Relaxed crystal structures

TmPd2Ge2 (I4/mmm), relaxed in r2SCAN:
{"group": "I4/mmm", "cell": {"a": 4.196, "c": 10.15}, "sites": [["Tm", "2a", 0, 0, 0], ["Pd", "4d", 0, 0.5, 0.25], ["Ge", "4e", 0, 0, 0.3821]]}

TmAu2Ge2 (I4/mmm), relaxed in r2SCAN:
{"group": "I4/mmm", "cell": {"a": 4.301, "c": 10.503}, "sites": [["Tm", "2a", 0, 0, 0], ["Au", "4d", 0, 0.5, 0.25], ["Ge", "4e", 0, 0, 0.3874]]}

TmPdGe2 (Immm), relaxed in r2SCAN:
{"group": "Immm", "cell": {"a": 4.222, "b": 16.494, "c": 8.668}, "sites": [["Tm", "4j", 0.5, 0, 0.2578], ["Tm", "4g", 0, 0.3009, 0], ["Pd", "8l", 0, 0.146, 0.2491], ["Ge", "4g", 0, 0.0724, 0], ["Ge", "4h", 0, 0.0731, 0.5], ["Ge", "8l", 0, 0.2978, 0.3492]]}

TmPtGe2 (Immm), relaxed in r2SCAN:
{"group": "Immm", "cell": {"a": 4.245, "b": 16.461, "c": 8.655}, "sites": [["Tm", "4j", 0.5, 0, 0.2626], ["Tm", "4g", 0, 0.3009, 0], ["Pt", "8l", 0, 0.1469, 0.2482], ["Ge", "4g", 0, 0.0717, 0], ["Ge", "4h", 0, 0.0733, 0.5], ["Ge", "8l", 0, 0.2963, 0.35]]}

Tm2PdGe3 (P6/mmm), relaxed in r2SCAN:
{"group": "P6/mmm", "cell": {"a": 8.33, "c": 3.965}, "sites": [["Tm", "1a", 0, 0, 0], ["Tm", "3f", 0.5, 0, 0], ["Pd", "2d", "1/3", "2/3", 0.5], ["Ge", "6m", 0.1674, 0.3348, 0.5]]}

TmIrGe2 (Immm), relaxed in r2SCAN:
{"group": "Immm", "cell": {"a": 4.218, "b": 15.988, "c": 8.787}, "sites": [["Tm", "4j", 0.5, 0, 0.2589], ["Tm", "4g", 0, 0.2947, 0], ["Ir", "8l", 0, 0.1448, 0.2494], ["Ge", "4g", 0, 0.0769, 0], ["Ge", "4h", 0, 0.0763, 0.5], ["Ge", "8l", 0, 0.2981, 0.3471]]}

Tm2AgGe3 (P6/mmm), relaxed in r2SCAN:
{"group": "P6/mmm", "cell": {"a": 8.428, "c": 3.97}, "sites": [["Tm", "1a", 0, 0, 0], ["Tm", "3f", 0.5, 0, 0], ["Ag", "2d", "1/3", "2/3", 0.5], ["Ge", "6m", 0.1657, 0.3314, 0.5]]}

Tm2PtGe6 (Amm2), relaxed in r2SCAN:
{"group": "Amm2", "cell": {"a": 4.041, "b": 4.001, "c": 21.779}, "sites": [["Tm", "2b", 0.5, 0, 0.678], ["Tm", "2b", 0.5, 0, 0.3402], ["Pt", "2a", 0, 0, 0.121], ["Ge", "2a", 0, 0, 0.2313], ["Ge", "2a", 0, 0, 0.802], ["Ge", "2b", 0.5, 0, 0.0541], ["Ge", "2b", 0.5, 0, 0.9406], ["Ge", "2a", 0, 0, 0.5533], ["Ge", "2a", 0, 0, 0.4395]]}
